Relaxed structures from a DFT study of a regular As-As bond near the interface of Al2O3 on As-terminated In0.5Ga0.5As(001)

They can include metastable forms and reference structures, such as a clean host or a free molecule. Learned potentials proposed many of the starting structures, and made any amorphous part.

A periodic cell (Al116As112Ga48H8In48O162, charge +1, net moment 1 μB), relaxed in HSE06:
494
Lattice="11.849 11.7451 0 -11.849 11.7451 0 -0.5169 -0.4714 31.2563" pbc="T T T"
As 4.152 4.717 0.194
As -10.919 12.467 0.214
As 0.923 12.459 0.233
As -3.903 13.804 0.246
As 4.156 16.47 0.216
As -3.728 7.727 0.273
As 7.959 13.803 0.259
As -3.73 19.472 0.277
As -1.206 4.815 0.388
H 5.251 5.751 0.39
As -1.209 16.568 0.407
H 5.258 17.499 0.416
As 0.659 6.482 0.488
As 0.658 18.232 0.513
As -8.392 9.341 0.63
As 3.46 9.342 0.634
As -2.246 9.679 0.65
As 9.599 9.679 0.651
In -6.063 8.713 1.543
In 5.786 8.709 1.545
In -0.051 2.739 1.552
Ga -9.194 11.467 1.602
Ga 2.657 11.463 1.613
In -0.053 14.486 1.562
In -6.128 14.682 1.663
In 5.725 14.676 1.674
Ga -3.326 11.732 1.756
Ga 8.526 11.732 1.76
Ga 2.622 5.706 1.892
Ga -2.845 5.912 1.864
In -0.15 8.591 1.876
Ga 2.622 17.457 1.911
Ga -2.851 17.661 1.877
In -0.159 20.343 1.887
As 4.117 13.049 3.01
As -7.734 13.054 3.002
As -4.469 4.391 3.113
As -1.767 13.124 3.113
As 10.089 13.122 3.11
As -4.478 16.139 3.114
As 4.183 7.184 3.172
As -4.61 10.157 3.207
As 7.24 10.157 3.205
As 4.184 18.938 3.181
As 1.414 4.097 3.281
As 1.392 10.114 3.297
As 1.413 15.844 3.292
As 1.389 21.869 3.293
As -1.705 7.271 3.506
As -1.714 19.024 3.515
In -6.204 11.656 4.63
In 5.651 11.65 4.635
Ga -3.168 14.562 4.587
Ga 8.689 14.555 4.586
In 5.706 5.709 4.683
Ga 2.799 8.62 4.679
In -0.266 11.598 4.657
In 11.584 11.601 4.662
Ga -9.004 14.455 4.676
Ga 2.847 14.453 4.681
In 5.712 17.452 4.678
Ga 2.792 20.378 4.678
In -0.13 5.623 4.759
Ga -3.202 8.73 4.763
Ga 8.64 8.739 4.771
In -0.136 17.375 4.762
As 4.125 10.14 6.138
As -7.739 10.158 6.137
As -10.434 13.015 6.121
As 1.417 13.009 6.119
As -4.544 13.089 6.077
As 7.316 13.079 6.079
As -1.82 4.215 6.157
As 4.168 4.196 6.158
As -4.563 7.195 6.157
As 1.445 7.156 6.166
As -1.812 10.166 6.196
As 10.036 10.171 6.201
As 4.174 15.94 6.157
As -1.83 15.972 6.157
As 1.438 18.913 6.163
As -4.574 18.952 6.161
In -0.177 2.752 7.586
Ga -3.176 5.722 7.612
Ga 2.789 5.681 7.609
In -0.191 8.633 7.6
In -6.144 8.686 7.599
In 5.71 8.685 7.636
Ga -9.102 11.58 7.647
Ga -3.191 11.64 7.594
Ga 2.757 11.564 7.631
Ga 8.663 11.636 7.612
In -6.095 14.506 7.642
In -0.178 14.504 7.57
In 5.763 14.498 7.635
Ga 2.788 17.433 7.592
Ga -3.184 17.487 7.613
In -0.193 20.39 7.609
As -1.793 13.068 9.046
As 1.397 15.991 9.045
As 4.136 18.915 9.041
As -4.522 4.248 9.105
As 1.398 4.237 9.064
As -1.805 7.184 9.085
As 4.131 7.162 9.069
As -10.464 10.105 9.113
As 1.398 10.091 9.097
As -4.545 10.157 9.053
As 7.323 10.153 9.091
As 4.148 13.032 9.095
As -7.716 13.057 9.112
As 10.065 13.057 9.069
As -4.535 16.02 9.101
As -1.814 18.947 9.092
Ga -3.127 2.773 10.539
In -0.23 5.667 10.534
Ga 2.759 8.589 10.547
Ga -3.196 8.684 10.52
In -0.217 11.585 10.513
Ga -3.131 14.544 10.509
Ga 2.773 14.538 10.506
In -0.225 17.432 10.518
In 5.693 17.465 10.541
Ga 2.778 20.344 10.525
Ga 2.763 2.805 10.561
In 5.693 5.723 10.581
Ga 8.681 8.694 10.579
In -6.106 11.591 10.574
In 5.746 11.585 10.597
In 11.628 11.589 10.568
As 1.36 13.115 11.942
As 1.356 7.126 12.006
As -4.565 7.196 11.987
As -7.677 10.047 11.977
As 4.175 10.025 11.993
As -1.832 10.158 11.987
As -10.482 13.105 12.002
As -4.497 13.123 11.993
As 7.37 13.082 12.042
As -1.772 15.941 12.026
As 4.127 15.97 12.029
As 1.391 18.868 11.973
As -4.563 18.956 12.029
As -1.776 4.181 12.051
As 4.108 4.264 12.089
As 10.051 10.146 12.087
Ga 2.76 11.583 13.248
Ga -9.052 11.583 13.312
Ga -3.222 5.671 13.388
In -0.304 8.584 13.395
Ga -3.188 17.433 13.395
In -0.125 20.387 13.447
Ga -3.118 11.705 13.469
In -6.066 14.556 13.517
In 5.806 14.579 13.505
Ga 2.69 17.381 13.477
In -0.184 2.76 13.611
Ga 2.67 5.694 13.555
In -6.109 8.63 13.553
In 5.736 8.628 13.616
Ga 8.718 11.668 13.58
In -0.169 14.516 13.564
As 1.28 10.225 14.638
As 4.198 12.926 14.71
As -10.412 10.229 14.814
As -7.707 12.994 14.798
As -1.748 18.818 14.792
As -1.925 7.107 14.851
As -4.474 10.255 14.875
As 4.015 18.857 14.906
As -4.545 4.374 15.049
As 3.981 7.2 15.034
As 7.395 10.147 15.04
As -4.542 16.122 15.014
As -1.74 13.099 15.12
As 1.409 15.915 15.13
As -1.722 1.308 15.182
As 1.367 4.223 15.154
Ga 2.626 8.95 16.198
Ga -3.134 8.736 16.278
Ga -8.977 8.848 16.262
Ga 2.911 14.226 16.304
Ga -2.859 20.381 16.305
In -6.23 11.539 16.373
In 5.569 11.491 16.418
Ga -9.065 14.265 16.426
Ga -3.171 2.892 16.491
In -0.384 5.736 16.46
In 5.527 5.68 16.535
In -0.203 11.38 16.46
Ga -3.163 14.679 16.477
In -0.267 17.49 16.483
In 5.514 17.457 16.526
In -11.899 11.493 16.621
As 0.626 7.955 17.439
As 7.007 7.678 17.463
As -5.295 7.956 17.508
As 0.811 19.685 17.491
H -3.412 12.073 17.737
As 2.027 12.252 17.74
As 4.583 15.264 17.733
H 8.391 12.041 17.76
As -9.699 12.31 17.793
As -4.527 13.102 17.773
As 7.282 13.075 17.795
As -7.271 15.258 17.766
As -1.295 9.439 17.88
As -7.17 9.585 17.853
As 3.668 10.393 17.903
As -1.111 21.168 17.931
As -1.885 4.489 18.259
As -1.851 16.269 18.251
H 1.027 7.728 18.881
H 1.158 19.387 18.935
Al 3.014 3.97 19.444
Al 3.027 15.724 19.412
O -2.211 11.528 19.744
O 9.626 11.518 19.722
O 1.424 16.425 19.75
O 1.412 4.68 19.753
O -4.965 5.919 19.831
O -4.979 17.685 19.832
Al -0.162 3.763 19.866
Al -4.925 7.865 19.903
Al 6.92 7.892 19.897
O 0.039 13.707 19.899
Al -0.144 15.504 19.864
O 0 1.978 19.96
Al -3.214 5.726 19.981
Al -3.218 17.497 19.968
O 6.899 9.683 20.108
Al -10.277 12.812 20.076
Al 1.606 12.788 20.08
O -4.887 9.64 20.174
Al -4.36 13.504 20.201
Al 7.464 13.505 20.222
O -7.292 12.116 20.311
O -3.065 7.501 20.395
O 4.574 12.123 20.366
O -3.092 19.27 20.424
Al -1.443 1.069 20.497
O -2.717 2.349 20.532
Al -3.488 10.69 20.504
Al 8.35 10.685 20.48
Al -1.415 12.822 20.496
O -2.688 14.101 20.519
O 2.773 14.206 20.468
O 3.834 16.925 20.543
O 3.826 5.193 20.556
Al -6.189 10.846 20.638
O -9.089 14.255 20.644
Al 5.687 10.892 20.746
O -5.732 14.553 20.706
O 6.092 14.551 20.729
Al -7.332 13.727 20.753
Al 4.487 13.743 20.771
Al -6.367 5.774 20.878
Al 5.47 5.791 20.881
Al 2.135 5.857 21.044
O -4.689 11.927 20.957
O 7.185 11.929 21.017
Al 2.146 17.601 21.035
O -6.388 7.54 21.085
O 5.439 7.569 21.055
O -10.72 11.644 21.28
O 1.164 11.63 21.282
O 2.64 7.536 21.409
O 2.647 19.28 21.403
O -0.698 3.881 21.592
O -3.105 4.977 21.61
O 0.399 6.399 21.605
O -0.663 15.601 21.596
O -3.087 16.728 21.594
O 0.403 18.144 21.596
Al -2.001 8.259 21.66
Al -2.005 20.014 21.674
O -0.297 8.899 21.843
O -0.306 20.649 21.847
O -2.697 9.892 21.869
O 9.122 9.893 21.862
Al -2.51 3.343 22.021
Al -7.698 8.343 22.009
Al 4.135 8.351 22.02
O -7.094 10.057 22.016
Al -2.494 15.089 22.014
O 4.759 10.062 22.058
O -1.352 0.759 22.276
O -1.302 12.526 22.272
O -5.61 5.151 22.408
Al 1.09 7.862 22.392
Al -11.201 10.418 22.366
Al 0.655 10.41 22.368
O -5.597 16.903 22.394
Al 1.093 19.615 22.377
O 2 4.776 22.497
O -7.421 14.423 22.488
O 4.367 14.457 22.484
Al -5.657 15.097 22.452
Al 6.167 15.097 22.474
O 2.01 16.55 22.513
Al 0.201 4.995 22.633
O -4.037 14.321 22.639
Al 0.203 16.752 22.636
Al 2.727 3.212 22.735
O 7.791 14.328 22.658
Al -3.923 5.91 22.928
Al 2.745 15.044 22.915
Al -3.91 17.658 22.918
O -2.574 7.185 22.985
O -9.909 9.417 23.016
O 1.945 9.41 23.028
O -2.558 18.925 22.993
Al -2.111 10.852 23.227
Al 9.73 10.876 23.207
Al -0.426 1.862 23.326
O 1.249 2.444 23.296
Al -0.411 13.63 23.338
O 1.268 14.221 23.355
Al -7.044 10.997 23.581
Al 4.792 11.002 23.621
O -1.74 3.015 23.672
O -7.738 7.74 23.714
O 4.114 7.74 23.717
O -5.943 12.511 23.744
O 5.89 12.528 23.738
O -1.729 14.777 23.676
O -0.436 10.734 23.815
O -0.445 22.491 23.812
O -3.365 11.79 24.007
O 8.475 11.785 24.022
Al 7.48 13.243 24.017
Al -4.366 13.25 24.01
O 1.244 7.311 24.089
O -8.297 12.276 24.112
O 1.244 19.069 24.077
O -4.757 7.066 24.236
O 7.094 7.07 24.227
O 3.55 12.283 24.158
O -0.396 5.182 24.317
O -5.717 14.915 24.3
O 6.097 14.925 24.317
O -0.385 16.935 24.326
O -3.532 4.868 24.392
O -5.711 10.028 24.374
O 6.138 10.052 24.398
Al -7.199 13.702 24.429
O -3.523 16.62 24.384
O -2.801 9.46 24.512
O 9.049 9.452 24.509
Al 4.655 13.695 24.486
O 3.236 3.309 24.603
Al -3.042 7.737 24.621
Al -9.262 8.592 24.552
Al 2.586 8.58 24.565
Al -3.037 19.476 24.626
O 3.256 15.07 24.681
Al -6.452 7.205 24.786
Al 5.399 7.192 24.785
O -8.076 9.986 24.844
Al -1.883 4.303 24.9
O 3.77 9.98 24.864
Al -1.878 16.059 24.909
O -0.012 1.409 24.996
Al -4.133 10.475 24.957
Al 7.728 10.465 24.976
O -0.017 13.137 25.003
Al -5.169 4.649 25.115
Al -5.161 16.389 25.1
Al 1.539 2.4 25.198
O 5.119 5.487 25.256
Al 0.828 6.095 25.322
Al 1.515 14.12 25.264
O 5.117 17.25 25.286
Al 0.816 17.884 25.321
Al -11.973 11.473 25.391
Al -0.129 11.456 25.398
Al -8.819 11.463 25.664
Al 3.03 11.452 25.701
Al 3.604 4.621 25.8
O -3.944 13.423 25.805
O 7.897 13.426 25.811
O 2.487 5.913 25.935
O -10.485 10.749 25.921
O 1.361 10.748 25.94
Al 3.616 16.392 25.864
O -2.266 7.002 25.951
Al -6.522 9.862 25.992
Al 5.335 9.853 26.012
O 2.461 17.648 25.95
O -2.265 18.741 25.96
O 1.002 3.696 26.226
O -6.516 8.106 26.316
O 5.338 8.094 26.317
O 2.235 8.445 26.318
O 2.473 13.047 26.317
O -9.379 13.059 26.271
O -6.898 13.735 26.251
O 4.956 13.724 26.292
O 0.98 15.406 26.283
O 2.234 20.189 26.306
O -1.983 3.463 26.448
O -1.517 11.8 26.487
O 10.333 11.806 26.481
O -1.983 15.21 26.451
Al -2.321 1.68 26.606
O 7.131 10.245 26.609
O -4.729 10.264 26.591
Al -2.321 13.423 26.607
O -5.022 15.853 26.746
Al -5.286 14.091 26.76
Al 6.569 14.09 26.784
O 6.818 15.852 26.76
O 0.307 6.715 26.906
O -7.427 11.124 26.872
O 4.433 11.116 26.89
O 0.3 18.479 26.911
Al -1.251 7.559 27.241
O -0.696 9.259 27.265
Al 1.143 9.558 27.346
Al -1.264 19.312 27.259
O -0.697 21.01 27.268
Al 1.145 21.31 27.331
O 3.518 3.864 27.442
Al 2.158 6.989 27.472
Al -8.34 13.79 27.527
O 3.521 15.609 27.483
Al 2.146 18.743 27.478
Al 3.508 13.788 27.571
Al 1.122 3.666 27.965
Al -6.638 7.626 28.049
Al -1.212 10.833 27.994
Al 10.644 10.841 27.989
Al 1.114 15.402 28.012
Al 5.217 7.62 28.052
O 3.845 6.531 28.246
O 3.838 18.276 28.245
Al -2.146 3.717 28.311
Al -4.15 10.024 28.255
Al 7.714 10.016 28.271
Al -2.149 15.458 28.312
Al -5.083 16.6 28.345
O -2.463 1.942 28.373
Al -5.085 4.857 28.358
O -5.258 6.59 28.43
O 6.6 6.589 28.43
O -3.443 8.471 28.382
O 8.43 8.463 28.386
O -11.363 11.139 28.36
O 0.478 11.128 28.379
O -2.467 13.684 28.373
O -4.941 13.777 28.423
O 6.914 13.774 28.444
O 1.866 2.139 28.607
Al -7.088 11.229 28.636
O 1.87 13.878 28.649
O 1.791 20.209 28.647
O -0.481 4.111 28.667
O 1.697 5.298 28.691
O 1.79 8.45 28.655
O -2.792 11.121 28.715
O 9.067 11.122 28.719
Al 4.769 11.221 28.656
O -0.491 15.848 28.701
O 1.685 17.044 28.72
O -3.376 4.924 28.754
O -1.499 6.764 28.827
O -7.135 9.166 28.778
O 4.719 9.16 28.783
O -3.378 16.663 28.759
O -1.498 18.502 28.842
O -7.385 13.092 28.887
O 4.472 13.084 28.92
Al 3.626 4.894 28.966
O -5.294 11.18 29.002
O 6.566 11.17 29.016
Al 3.621 16.65 28.998
Al -3.401 6.867 29.1
Al -3.399 18.604 29.11
O 2.993 11.041 29.19
O -8.855 11.051 29.186
Al -3.849 12.554 29.202
Al 8.01 12.551 29.214
O -6.416 15.848 29.206
O 5.441 15.848 29.232
Al -0.073 5.739 29.33
Al -10.281 12.212 29.343
Al 1.563 12.197 29.365
Al -0.083 17.477 29.363
Al -8.777 9.289 29.58
Al 3.073 9.278 29.583
Al -6.174 14.107 29.692
Al 5.685 14.106 29.715
H -2.362 9.429 30.475
H -2.359 21.172 30.477
